Relaxed surfaces of OsIr3Ni4 (P-4m2)

Miller indices refer to the conventional cell with roughly a = 3.7 Å, c = 7.3 Å. A slab's termination, or an adsorbate's site, needn't be the most stable one. Unless it was free, the lattice is the bulk crystal's, which may come from another functional.

A (112) slab (12 Ir, 16 Ni and 4 Os atoms), relaxed in RPBE:
32
Lattice="5.2164 0 0 0 9.1977 0 0 0 20.8549" pbc="T T F"
Ni 3.945 0.788 7.189
Ni 5.193 3.107 7.18
Ni 3.924 5.425 7.197
Ni 5.185 7.683 7.191
Ir 1.346 0.772 7.274
Ir 2.589 3.089 7.287
Ir 1.313 5.427 7.28
Os 2.58 7.707 7.315
Ir 5.205 1.652 9.332
Os 5.205 6.242 9.318
Ir 3.925 8.521 9.328
Ni 2.618 1.624 9.383
Ni 1.303 3.934 9.387
Ir 3.921 3.969 9.36
Ni 2.615 6.219 9.392
Ni 1.299 8.512 9.368
Ir 2.597 0.149 11.523
Ni 0.01 0.177 11.471
Ir 1.316 2.479 11.527
Ni 3.907 2.487 11.487
Ni 0.007 4.78 11.463
Os 2.596 4.757 11.537
Ir 1.313 7.03 11.494
Ni 3.911 7.065 11.468
Os 5.188 3.292 13.54
Ir 3.954 1.03 13.581
Ir 3.921 5.573 13.575
Ir 5.197 7.91 13.568
Ni 1.337 1.013 13.666
Ni 2.577 3.316 13.664
Ni 1.316 5.575 13.658
Ni 2.585 7.892 13.675

A (112) slab with N added as an adsorbate (12 Ir, 1 N, 16 Ni and 4 Os atoms), relaxed in RPBE with the first 16 atoms held:
33
Lattice="5.2164 0 0 0 9.1977 0 0 0 20.8549" pbc="T T F"
Ni 3.945 0.788 5.939
Ni 5.193 3.107 5.93
Ni 3.924 5.425 5.947
Ni 5.185 7.683 5.941
Ir 1.346 0.772 6.024
Ir 2.589 3.089 6.037
Ir 1.313 5.427 6.03
Os 2.58 7.707 6.065
Ni 2.618 1.624 8.133
Ir 5.205 1.652 8.082
Ni 1.303 3.934 8.137
Ir 3.921 3.969 8.11
Ni 2.615 6.219 8.142
Os 5.205 6.242 8.068
Ni 1.299 8.512 8.118
Ir 3.925 8.521 8.078
Ni 5.209 0.182 10.225
Ni 3.924 2.489 10.242
Ni 5.213 4.769 10.213
Ir 1.309 7.031 10.24
Ni 3.902 7.067 10.198
Ir 2.6 0.165 10.253
Ir 1.317 2.474 10.299
Os 2.602 4.737 10.291
Ir 3.912 5.618 12.301
Ir 5.197 7.874 12.321
Ni 1.319 0.933 12.373
Ir 3.928 0.898 12.418
Os 0.03 3.361 12.386
Ni 1.314 5.567 12.41
Ni 2.587 7.872 12.421
Ni 2.583 3.282 12.532
N 4.037 2.504 13.512

A (112) slab with N added as an adsorbate (12 Ir, 1 N, 16 Ni and 4 Os atoms), relaxed in RPBE with the first 16 atoms held:
33
Lattice="5.2164 0 0 0 9.1977 0 0 0 20.8549" pbc="T T F"
Ni 3.945 0.788 5.939
Ni 5.193 3.107 5.93
Ni 3.924 5.425 5.947
Ni 5.185 7.683 5.941
Ir 1.346 0.772 6.024
Ir 2.589 3.089 6.037
Ir 1.313 5.427 6.03
Os 2.58 7.707 6.065
Ni 2.618 1.624 8.133
Ir 5.205 1.652 8.082
Ni 1.303 3.934 8.137
Ir 3.921 3.969 8.11
Ni 2.615 6.219 8.142
Os 5.205 6.242 8.068
Ni 1.299 8.512 8.118
Ir 3.925 8.521 8.078
Ni 0.015 0.185 10.211
Ni 3.909 2.475 10.225
Ni 0.022 4.76 10.231
Ni 3.926 7.076 10.198
Ir 2.601 0.161 10.259
Ir 1.322 2.487 10.272
Os 2.62 4.754 10.279
Ir 1.324 7.018 10.257
Ir 3.972 1.044 12.331
Ir 3.916 5.661 12.288
Ir 5.212 7.934 12.317
Ni 1.359 0.965 12.387
Os 0 3.304 12.403
Ni 2.609 7.898 12.413
Ni 2.644 3.341 12.531
Ni 1.351 5.62 12.554
N 1.193 4.022 13.573

A (112) slab with O added as an adsorbate (12 Ir, 16 Ni, 1 O and 4 Os atoms), relaxed in RPBE with the first 16 atoms held:
33
Lattice="5.2164 0 0 0 9.1977 0 0 0 20.8549" pbc="T T F"
Ni 3.945 0.788 5.939
Ni 5.193 3.107 5.93
Ni 3.924 5.425 5.947
Ni 5.185 7.683 5.941
Ir 1.346 0.772 6.024
Ir 2.589 3.089 6.037
Ir 1.313 5.427 6.03
Os 2.58 7.707 6.065
Ni 2.618 1.624 8.133
Ir 5.205 1.652 8.082
Ni 1.303 3.934 8.137
Ir 3.921 3.969 8.11
Ni 2.615 6.219 8.142
Os 5.205 6.242 8.068
Ni 1.299 8.512 8.118
Ir 3.925 8.521 8.078
Ni 0.025 0.176 10.205
Ni 3.919 2.488 10.233
Ni 0.018 4.761 10.227
Ni 3.928 7.075 10.2
Ir 2.608 0.162 10.259
Ir 1.321 2.488 10.289
Os 2.617 4.753 10.271
Ir 1.332 7.016 10.263
Ir 3.996 1.046 12.318
Ir 3.91 5.651 12.288
Ir 5.212 7.933 12.316
Ni 1.376 0.957 12.394
Os 5.206 3.28 12.396
Ni 2.617 7.896 12.418
Ni 2.679 3.317 12.499
Ni 1.323 5.613 12.468
O 1.22 4.03 13.625

A (112) slab with O added as an adsorbate (12 Ir, 16 Ni, 1 O and 4 Os atoms), relaxed in RPBE with the first 16 atoms held:
33
Lattice="5.2164 0 0 0 9.1977 0 0 0 20.8549" pbc="T T F"
Ni 3.945 0.788 5.939
Ni 5.193 3.107 5.93
Ni 3.924 5.425 5.947
Ni 5.185 7.683 5.941
Ir 1.346 0.772 6.024
Ir 2.589 3.089 6.037
Ir 1.313 5.427 6.03
Os 2.58 7.707 6.065
Ni 2.618 1.624 8.133
Ir 5.205 1.652 8.082
Ni 1.303 3.934 8.137
Ir 3.921 3.969 8.11
Ni 2.615 6.219 8.142
Os 5.205 6.242 8.068
Ni 1.299 8.512 8.118
Ir 3.925 8.521 8.078
Ni 0.001 0.18 10.213
Ni 3.921 2.492 10.246
Ni 5.212 4.762 10.236
Ir 1.31 7.032 10.237
Ni 3.905 7.063 10.191
Ir 2.61 0.159 10.262
Ir 1.316 2.475 10.29
Os 2.597 4.746 10.286
Ir 3.903 5.628 12.302
Ir 5.184 7.905 12.306
Ni 1.328 0.945 12.373
Ir 3.949 0.943 12.383
Os 0.028 3.362 12.383
Ni 1.295 5.573 12.402
Ni 2.575 7.871 12.423
Ni 2.551 3.294 12.502
O 4.001 2.568 13.635

A (112) slab with O added as an adsorbate (12 Ir, 16 Ni, 1 O and 4 Os atoms), relaxed in RPBE with the first 16 atoms held:
33
Lattice="5.2164 0 0 0 9.1977 0 0 0 20.8549" pbc="T T F"
Ni 3.945 0.788 5.939
Ni 5.193 3.107 5.93
Ni 3.924 5.425 5.947
Ni 5.185 7.683 5.941
Ir 1.346 0.772 6.024
Ir 2.589 3.089 6.037
Ir 1.313 5.427 6.03
Os 2.58 7.707 6.065
Ni 2.618 1.624 8.133
Ir 5.205 1.652 8.082
Ni 1.303 3.934 8.137
Ir 3.921 3.969 8.11
Ni 2.615 6.219 8.142
Os 5.205 6.242 8.068
Ni 1.299 8.512 8.118
Ir 3.925 8.521 8.078
Ni 0.02 0.177 10.199
Ir 2.604 0.165 10.245
Ni 3.929 2.489 10.225
Ni 0.012 4.759 10.233
Ir 1.319 7.027 10.229
Ni 3.919 7.053 10.207
Ir 1.277 2.512 10.341
Os 2.603 4.732 10.272
Ir 3.992 0.997 12.297
Ir 3.935 5.573 12.32
Ir 0.006 7.883 12.31
Ni 1.372 0.921 12.389
Ni 2.683 3.292 12.362
Ni 1.344 5.594 12.363
Ni 2.629 7.863 12.398
Os 5.187 3.258 12.712
O 0.427 3.289 14.367
